Relaxed structures: Cm InGa3N4(010) [wurtzite (11-20)] on Fm-3m LiBr(100)

1 cell of InGa3N4(010) on 4 of LiBr(100), with [001] along [001]; the film is strained by +2.1% and −4.2% in the plane and +1.2% along its normal. The learned potential PET-MAD placed the film on the substrate, for up to three pairs of terminations. DFT then relaxed up to 6 Å on each side of the interface, with the rest of the substrate held and the rest of the film rigid, and the same atoms of each slab alone.

The interface (28 Br, 42 Ga, 14 In, 28 Li and 56 N atoms), relaxed in r2SCAN+rVV10:
168
Lattice="3.8478 3.8478 0 -7.6956 7.6956 0 0 0 53.76" pbc="T T F"
Br -1.922 5.768 6.743
Br 1.925 5.768 6.743
Br -5.77 9.615 6.743
Br -1.922 9.615 6.743
Li 0.002 0.001 6.978
Li -3.846 3.849 6.978
Li 0.002 3.849 6.978
Li -3.846 7.697 6.978
Li -1.912 1.931 9.457
Br 0.002 3.845 9.54
Li -5.76 5.779 9.457
Li -1.912 5.779 9.457
Br -3.846 7.692 9.54
Br 0.002 7.692 9.54
Li -5.76 9.627 9.457
Br -3.846 11.54 9.54
Li 0 0 12.223
Br -1.924 1.924 12.223
Br 1.924 1.924 12.223
Li -3.848 3.848 12.223
Li 0 3.848 12.223
Br -5.772 5.772 12.223
Br -1.924 5.772 12.223
Li -3.848 7.696 12.223
Br 0 0 14.944
Li -1.924 1.924 14.944
Li 1.924 1.924 14.944
Br -3.848 3.848 14.944
Br 0 3.848 14.944
Li -5.772 5.772 14.944
Li -1.924 5.772 14.944
Br -3.848 7.696 14.944
Li 0 0 17.665
Br -1.924 1.924 17.665
Br 1.924 1.924 17.665
Li -3.848 3.848 17.665
Li 0 3.848 17.665
Br -5.772 5.772 17.665
Br -1.924 5.772 17.665
Li -3.848 7.696 17.665
Li -1.951 9.632 20.232
Li -1.941 1.951 20.292
Li -1.94 5.787 20.311
Li -5.772 9.617 20.323
Br 0.018 3.86 20.437
Br 3.823 3.857 20.426
Br -3.846 7.701 20.368
Br 0.003 7.684 20.359
Br -5.626 5.714 22.919
Br -1.876 2.077 23.111
Br -1.966 5.684 23.181
Br -5.771 9.443 23.181
Li -0.013 3.871 23.347
Li -0.17 0.271 23.54
Li -3.917 7.58 23.473
Li -3.844 3.891 23.605
N 0.458 3.982 25.259
N -3.499 7.769 25.419
In -2.734 9.718 25.38
N -4.125 11.264 25.446
N -0.203 7.21 25.545
Ga 1.867 2.786 25.619
Ga 1.014 5.75 25.584
Ga -2.015 6.647 25.654
In -0.77 3.901 26.959
N -5.245 5.938 26.992
Ga -4.553 7.728 27.021
Ga -0.103 0.729 27.058
N -1.615 1.99 27.069
Ga -3.921 4.519 27.085
N -2.234 5.431 27.12
N -5.979 9.182 27.075
Ga 1.847 2.595 28.732
N 3.54 3.539 28.724
N 0.5 3.992 28.662
Ga 1.178 5.786 28.719
Ga -2.064 6.507 28.743
N -0.229 7.242 28.737
N -3.54 7.806 28.709
In -2.653 9.722 28.685
Ga -0.152 0.728 30.356
N -1.619 2.038 30.356
In -0.737 3.947 30.356
Ga -3.928 4.494 30.356
N -2.245 5.457 30.356
N -5.234 5.93 30.356
Ga -4.58 7.728 30.356
N -6.002 9.158 30.356
Ga 1.844 2.57 32.007
N 3.527 3.533 32.008
N 0.537 4.006 32.007
Ga 1.192 5.804 32.007
Ga -2.076 6.5 32.007
N -0.23 7.234 32.008
N -3.543 7.81 32.007
In -2.661 9.719 32.008
Ga -0.152 0.728 33.659
N -1.619 2.038 33.659
In -0.737 3.947 33.659
Ga -3.928 4.494 33.659
N -2.245 5.457 33.659
N -5.234 5.93 33.659
Ga -4.58 7.728 33.659
N -6.002 9.158 33.659
Ga 1.844 2.57 35.31
N 3.527 3.533 35.311
N 0.537 4.006 35.31
Ga 1.192 5.804 35.31
Ga -2.076 6.5 35.31
N -0.23 7.234 35.311
N -3.543 7.81 35.31
In -2.661 9.719 35.311
Ga -0.152 0.728 36.962
N -1.619 2.038 36.962
In -0.737 3.947 36.962
Ga -3.928 4.494 36.962
N -2.245 5.457 36.962
N -5.234 5.93 36.962
Ga -4.58 7.728 36.962
N -6.002 9.158 36.962
Ga 1.844 2.57 38.614
N 3.527 3.533 38.614
N 0.537 4.006 38.614
Ga 1.192 5.804 38.614
Ga -2.076 6.5 38.614
N -0.23 7.234 38.614
N -3.543 7.81 38.613
In -2.661 9.719 38.614
Ga -0.152 0.728 40.265
N -1.619 2.038 40.265
In -0.737 3.947 40.265
Ga -3.928 4.494 40.265
N -2.245 5.457 40.266
N -5.234 5.93 40.265
Ga -4.58 7.728 40.265
N -6.002 9.158 40.265
Ga 1.844 2.57 41.917
N 3.527 3.533 41.917
N 0.537 4.006 41.917
Ga 1.192 5.804 41.917
Ga -2.076 6.5 41.917
N -0.23 7.234 41.917
N -3.543 7.81 41.917
In -2.661 9.719 41.917
Ga -0.141 0.734 43.521
Ga -3.924 4.521 43.531
Ga -4.593 7.715 43.548
N -6.006 9.165 43.536
N -1.619 2.034 43.574
In -0.721 3.949 43.595
N -2.228 5.462 43.551
N -5.272 5.92 43.614
N -4.166 11.19 45.144
Ga 1.848 2.587 45.194
Ga -2.016 6.497 45.222
N -0.203 7.262 45.208
N -3.53 7.762 45.203
N 0.528 4.018 45.309
Ga 1.224 5.806 45.273
In -2.687 9.668 45.334
Ga -0.081 0.916 46.554
Ga -3.898 4.785 46.592
Ga -4.805 7.653 46.634
N -5.981 9.084 46.708
N -2.192 5.476 46.838
N -1.552 1.974 46.896
In -0.861 3.928 46.899
N -5.293 5.909 47.047

The strained slab of Cm InGa3N4(010) [wurtzite (11-20)] alone (42 Ga, 14 In and 56 N atoms), relaxed in r2SCAN+rVV10:
112
Lattice="3.8478 3.8478 0 -7.6956 7.6956 0 0 0 35.84" pbc="T T F"
N 0.475 3.995 7.007
In -2.777 9.716 7.132
N -3.479 7.767 7.175
N -4.126 11.249 7.23
Ga 0.962 5.739 7.418
N -0.22 7.167 7.351
Ga 1.865 2.867 7.471
Ga -2.016 6.701 7.509
In -0.771 3.903 8.719
N -5.25 5.95 8.738
Ga -0.096 0.727 8.839
Ga -4.556 7.739 8.787
N -1.607 1.994 8.855
Ga -3.932 4.521 8.86
N -2.248 5.421 8.914
N -5.982 9.187 8.856
N 0.493 3.998 10.442
Ga 1.842 2.603 10.526
N 3.538 3.54 10.513
Ga 1.174 5.792 10.506
Ga -2.072 6.509 10.535
N -0.239 7.247 10.524
N -3.547 7.812 10.487
In -2.649 9.727 10.454
Ga -0.158 0.733 12.14
N -1.625 2.043 12.14
In -0.743 3.952 12.14
Ga -3.934 4.498 12.14
N -2.251 5.462 12.14
N -5.24 5.935 12.14
Ga -4.586 7.733 12.14
N -6.008 9.163 12.14
Ga 1.838 2.575 13.791
N 3.521 3.538 13.792
N 0.531 4.011 13.791
Ga 1.186 5.809 13.791
Ga -2.082 6.505 13.791
N -0.236 7.239 13.792
N -3.549 7.815 13.791
In -2.667 9.724 13.792
Ga -0.158 0.733 15.443
N -1.625 2.043 15.443
In -0.743 3.952 15.443
Ga -3.934 4.498 15.443
N -2.251 5.462 15.443
N -5.24 5.935 15.443
Ga -4.586 7.733 15.443
N -6.008 9.163 15.443
Ga 1.838 2.575 17.095
N 3.521 3.538 17.095
N 0.531 4.011 17.095
Ga 1.186 5.809 17.095
Ga -2.082 6.505 17.095
N -0.236 7.239 17.095
N -3.549 7.815 17.094
In -2.667 9.724 17.095
Ga -0.158 0.733 18.746
N -1.625 2.043 18.746
In -0.743 3.952 18.746
Ga -3.934 4.498 18.746
N -2.251 5.462 18.747
N -5.24 5.935 18.746
Ga -4.586 7.733 18.746
N -6.008 9.163 18.746
Ga 1.838 2.575 20.398
N 3.521 3.538 20.398
N 0.531 4.011 20.398
Ga 1.186 5.809 20.398
Ga -2.082 6.505 20.398
N -0.236 7.239 20.398
N -3.549 7.815 20.398
In -2.667 9.724 20.398
Ga -0.158 0.733 22.049
N -1.625 2.043 22.049
In -0.743 3.952 22.049
Ga -3.934 4.498 22.049
N -2.251 5.462 22.05
N -5.24 5.935 22.049
Ga -4.586 7.733 22.049
N -6.008 9.163 22.049
Ga 1.838 2.575 23.701
N 3.521 3.538 23.701
N 0.531 4.011 23.701
Ga 1.186 5.809 23.701
Ga -2.082 6.505 23.701
N -0.236 7.239 23.701
N -3.549 7.815 23.701
In -2.667 9.724 23.701
Ga -0.147 0.739 25.305
Ga -3.93 4.526 25.315
N -2.234 5.467 25.335
Ga -4.599 7.72 25.332
N -6.012 9.17 25.32
N -1.625 2.039 25.358
In -0.727 3.954 25.379
N -5.278 5.925 25.398
N -4.172 11.195 26.928
Ga 1.842 2.592 26.979
Ga -2.022 6.502 27.006
N -0.209 7.267 26.992
N -3.536 7.767 26.987
N 0.522 4.023 27.093
Ga 1.218 5.811 27.057
In -2.693 9.673 27.118
Ga -0.087 0.921 28.339
Ga -3.904 4.79 28.376
Ga -4.811 7.658 28.418
N -5.986 9.089 28.493
N -2.198 5.481 28.622
N -1.558 1.979 28.68
In -0.867 3.933 28.683
N -5.299 5.914 28.831
